Relaxed structures: Pnma HfSi(210) on P21/c HfO2(10-1)

2 cells of HfSi(210) on 3 of HfO2(10-1), with [001] along [010]; the film is strained by −0.9% and −1.2% in the plane and +0.6% along its normal. The learned potential PET-MAD placed the film on the substrate, for up to three pairs of terminations. DFT then relaxed up to 6 Å on each side of the interface, with the rest of the substrate held and the rest of the film rigid, and the same atoms of each slab alone.

The interface (100 Hf, 120 O and 40 Si atoms), relaxed in r2SCAN+rVV10:
260
Lattice="5.1704 0 0 0 20.1034 0 0 0 46.08" pbc="T T F"
O 4.761 5.865 6.854
O 4.761 12.566 6.854
O 4.761 19.267 6.854
Hf 4.998 0.942 7.79
O 3.947 2.889 7.761
Hf 4.998 7.643 7.79
O 3.947 9.59 7.761
Hf 4.998 14.344 7.79
O 3.947 16.291 7.761
O 1.231 2.549 7.974
O 1.231 9.25 7.974
O 1.231 15.951 7.974
Hf 0.091 4.399 8.169
Hf 0.091 11.1 8.169
Hf 0.091 17.801 8.169
O 0.968 6.368 8.812
O 0.968 13.069 8.812
O 0.968 19.77 8.812
O 3.497 0.722 9.02
O 3.497 7.423 9.02
O 3.497 14.124 9.02
Hf 2.743 2.687 9.46
Hf 2.743 9.388 9.46
Hf 2.743 16.089 9.46
O 3.851 4.677 9.664
O 3.851 11.378 9.664
O 3.851 18.079 9.664
O 1.332 4.205 10.001
O 1.332 10.906 10.001
O 1.332 17.608 10.001
Hf 2.378 6.146 10.213
Hf 2.378 12.847 10.213
Hf 2.378 19.548 10.213
O 1.713 1.393 10.741
O 1.713 8.094 10.741
O 1.713 14.795 10.741
O 4.292 2.514 10.934
O 4.292 9.215 10.934
O 4.292 15.916 10.934
Hf 4.954 4.398 11.578
Hf 4.954 11.099 11.578
Hf 4.954 17.8 11.578
O 3.93 6.389 11.73
O 3.93 13.091 11.73
O 3.93 19.792 11.73
O 1.254 5.922 11.999
O 1.254 12.623 11.999
O 1.254 19.324 11.999
Hf 0.209 1.22 12.106
Hf 0.209 7.921 12.106
Hf 0.209 14.622 12.106
O 0.848 3.136 12.77
O 0.848 9.838 12.77
O 0.848 16.539 12.77
O 3.433 4.235 12.933
O 3.433 10.936 12.933
O 3.433 17.637 12.933
Hf 2.799 6.173 13.567
Hf 2.799 12.874 13.567
Hf 2.799 19.575 13.567
O 3.837 1.446 13.707
O 3.837 8.147 13.707
O 3.837 14.848 13.707
O 1.334 0.967 13.97
O 1.334 7.668 13.97
O 1.334 14.369 13.97
Hf 2.371 2.941 14.11
Hf 2.371 9.642 14.11
Hf 2.371 16.343 14.11
O 1.737 4.879 14.744
O 1.737 11.58 14.744
O 1.737 18.281 14.744
O 4.323 5.977 14.907
O 4.323 12.678 14.907
O 4.323 19.38 14.907
Hf 4.956 1.214 15.542
Hf 4.956 7.915 15.542
Hf 4.956 14.616 15.542
O 3.919 3.188 15.682
O 3.919 9.889 15.682
O 3.919 16.59 15.682
O 1.252 2.709 15.944
O 1.252 9.41 15.944
O 1.252 16.111 15.944
Hf 0.214 4.683 16.084
Hf 0.214 11.384 16.084
Hf 0.214 18.086 16.084
O 0.848 6.621 16.719
O 0.848 13.322 16.719
O 0.848 20.023 16.719
O 3.433 1.018 16.882
O 3.433 7.72 16.882
O 3.433 14.421 16.882
Hf 2.799 2.956 17.516
Hf 2.799 9.657 17.516
Hf 2.799 16.358 17.516
O 3.837 4.93 17.656
O 3.837 11.631 17.656
O 3.837 18.332 17.656
O 1.334 4.452 17.919
O 1.334 11.153 17.919
O 1.334 17.854 17.919
Hf 2.371 6.426 18.059
Hf 2.371 13.127 18.059
Hf 2.371 19.828 18.059
O 1.737 1.662 18.693
O 1.737 8.363 18.693
O 1.737 15.064 18.693
O 4.323 2.761 18.856
O 4.323 9.462 18.856
O 4.323 16.163 18.856
Hf 4.956 4.698 19.49
Hf 4.956 11.399 19.49
Hf 4.956 18.101 19.49
O 3.919 6.673 19.631
O 3.919 13.374 19.631
O 3.919 20.075 19.631
O 1.252 6.194 19.893
O 1.252 12.895 19.893
O 1.252 19.596 19.893
Hf 0.214 1.467 20.033
Hf 0.214 8.168 20.033
Hf 0.214 14.869 20.033
O 0.848 3.404 20.668
O 0.848 10.105 20.668
O 0.848 16.807 20.668
O 3.433 4.503 20.83
O 3.433 11.204 20.83
O 3.433 17.905 20.83
Hf 2.803 6.465 21.477
Hf 2.812 13.12 21.473
Hf 2.778 19.821 21.499
O 3.806 1.694 21.633
O 3.823 8.444 21.563
O 3.851 15.1 21.59
O 1.362 14.637 21.842
O 1.29 1.224 21.908
O 1.326 7.972 21.899
Hf 2.358 3.244 22.008
Hf 2.368 9.933 22.032
Hf 2.387 16.601 21.985
O 1.598 18.526 22.559
O 1.776 5.189 22.69
O 4.407 6.269 22.717
O 1.754 11.833 22.663
O 4.366 12.928 22.78
O 4.146 19.646 23.022
Hf 4.921 8.218 23.41
Hf 5.013 14.869 23.387
Hf 4.903 1.504 23.463
O 3.946 16.87 23.503
O 3.91 3.438 23.596
O 3.924 10.145 23.59
O 1.259 3.01 23.849
O 1.298 16.344 23.835
Hf 0.173 5.007 24.028
O 1.23 9.735 23.984
Hf 0.198 11.68 24.062
Hf 0.297 18.298 24.071
O 3.186 7.99 24.476
O 0.743 0.18 24.614
O 0.948 13.594 24.557
O 0.698 6.999 24.732
O 3.552 14.617 24.738
O 3.571 1.428 25.091
O 3.74 5.292 25.327
Hf 2.833 16.505 25.334
Hf 2.707 3.394 25.4
Hf 2.759 9.945 25.448
O 2.01 18.351 25.376
O 3.797 11.755 25.477
O 1.339 4.828 25.79
Hf 2.379 6.694 25.815
Hf 2.222 0.212 25.929
O 1.304 11.508 25.942
Hf 2.463 13.324 25.883
O 4.574 17.268 26.026
O 1.391 2.062 26.338
O 1.908 15.229 26.572
O 3.282 8.444 26.853
Si 4.467 4.303 27.996
Si 0.599 9.21 28.004
Hf 0.635 11.786 28.045
Si 4.579 14.231 27.983
Hf 4.585 17.031 28.076
Si 0.592 19.423 28.134
Hf 0.674 1.938 28.23
Hf 4.374 6.967 28.304
Hf 1.93 14.934 28.641
Si 3.145 12.462 28.709
Si 3.202 2.498 28.84
Hf 1.841 4.843 28.788
Hf 3.22 9.767 28.829
Si 2.045 17.619 28.786
Si 1.824 7.436 28.888
Hf 3.254 19.958 28.961
Si 0.503 6.537 30.627
Si 4.557 11.564 30.577
Si 0.574 16.602 30.563
Si 4.575 1.542 30.657
Hf 4.475 14.215 30.739
Hf 4.46 4.184 30.786
Hf 0.606 9.207 30.796
Hf 0.668 19.277 30.824
Hf 1.928 2.148 31.32
Hf 3.172 7.167 31.289
Hf 1.909 12.197 31.257
Hf 3.221 17.21 31.301
Si 1.966 14.844 31.427
Si 1.954 4.792 31.475
Si 3.124 9.83 31.478
Si 3.157 19.882 31.524
Si 0.538 3.828 33.163
Si 4.572 8.854 33.163
Si 0.538 13.88 33.163
Si 4.572 18.905 33.163
Hf 4.499 1.453 33.326
Hf 0.611 6.483 33.326
Hf 4.499 11.505 33.326
Hf 0.611 16.535 33.326
Hf 3.197 4.45 33.844
Hf 1.913 9.478 33.843
Hf 3.197 14.501 33.844
Hf 1.913 19.53 33.843
Si 1.987 2.08 34.004
Si 3.124 7.105 34.004
Si 1.987 12.132 34.004
Si 3.124 17.157 34.004
Si 0.544 1.155 35.676
Si 4.567 6.18 35.676
Si 0.544 11.206 35.676
Si 4.567 16.232 35.676
Hf 0.633 3.808 35.878
Hf 4.476 8.833 35.875
Hf 0.633 13.86 35.878
Hf 4.476 18.885 35.875
Hf 3.209 1.779 36.402
Hf 1.901 6.805 36.403
Hf 3.209 11.831 36.402
Hf 1.901 16.857 36.403
Si 3.176 4.437 36.524
Si 1.935 9.463 36.524
Si 3.176 14.489 36.524
Si 1.935 19.515 36.524
Hf 0.611 1.163 38.32
Hf 4.504 6.186 38.32
Hf 0.611 11.215 38.32
Hf 4.504 16.238 38.32
Si 0.591 8.538 38.449
Si 0.591 18.59 38.449
Si 4.518 3.511 38.455
Si 4.518 13.563 38.455
Hf 1.887 4.151 38.797
Hf 3.221 9.177 38.797
Hf 1.887 14.202 38.797
Hf 3.221 19.229 38.797
Si 3.114 1.735 39.226
Si 2.002 6.759 39.223
Si 3.114 11.787 39.226
Si 2.002 16.811 39.223

The strained slab of Pnma HfSi(210) alone (40 Hf and 40 Si atoms), relaxed in r2SCAN+rVV10:
80
Lattice="5.1704 0 0 0 20.1034 0 0 0 25.6" pbc="T T F"
Si 4.348 4.357 7.161
Si 0.255 9.383 7.161
Si 4.348 14.409 7.161
Si 0.255 19.435 7.161
Hf 0.378 1.939 7.587
Hf 4.224 6.964 7.586
Hf 0.378 11.99 7.587
Hf 4.224 17.016 7.586
Si 2.915 2.578 7.901
Si 1.687 7.604 7.901
Si 2.915 12.63 7.901
Si 1.687 17.656 7.901
Hf 1.67 4.942 8.061
Hf 2.932 9.968 8.061
Hf 1.67 14.994 8.061
Hf 2.932 20.019 8.061
Si 4.263 1.62 9.845
Si 0.34 6.646 9.845
Si 4.263 11.672 9.845
Si 0.34 16.698 9.845
Hf 4.239 4.277 9.985
Hf 0.363 9.303 9.985
Hf 4.239 14.329 9.985
Hf 0.363 19.355 9.985
Hf 1.645 2.231 10.502
Hf 2.958 7.257 10.501
Hf 1.645 12.283 10.502
Hf 2.958 17.309 10.501
Si 1.735 4.885 10.703
Si 2.868 9.911 10.703
Si 1.735 14.937 10.703
Si 2.868 19.962 10.703
Si 0.284 3.924 12.379
Si 4.317 8.949 12.379
Si 0.284 13.976 12.379
Si 4.317 19.001 12.379
Hf 4.245 1.549 12.542
Hf 0.357 6.579 12.541
Hf 4.245 11.601 12.542
Hf 0.357 16.631 12.541
Hf 2.943 4.545 13.06
Hf 1.659 9.574 13.059
Hf 2.943 14.597 13.06
Hf 1.659 19.626 13.059
Si 1.733 2.176 13.22
Si 2.87 7.201 13.22
Si 1.733 12.228 13.22
Si 2.87 17.253 13.22
Si 0.29 1.25 14.892
Si 4.313 6.276 14.892
Si 0.29 11.302 14.892
Si 4.313 16.328 14.892
Hf 0.379 3.904 15.094
Hf 4.222 8.929 15.091
Hf 0.379 13.956 15.094
Hf 4.222 18.98 15.091
Hf 2.955 1.875 15.618
Hf 1.647 6.901 15.619
Hf 2.955 11.927 15.618
Hf 1.647 16.953 15.619
Si 2.922 4.533 15.74
Si 1.681 9.559 15.74
Si 2.922 14.584 15.74
Si 1.681 19.61 15.74
Hf 0.356 1.259 17.536
Hf 4.25 6.282 17.536
Hf 0.356 11.31 17.536
Hf 4.25 16.334 17.536
Si 4.264 3.607 17.671
Si 0.337 8.634 17.665
Si 4.264 13.658 17.671
Si 0.337 18.686 17.665
Hf 1.633 4.246 18.013
Hf 2.967 9.273 18.013
Hf 1.633 14.298 18.013
Hf 2.967 19.324 18.013
Si 2.86 1.831 18.442
Si 1.748 6.855 18.439
Si 2.86 11.882 18.442
Si 1.748 16.907 18.439
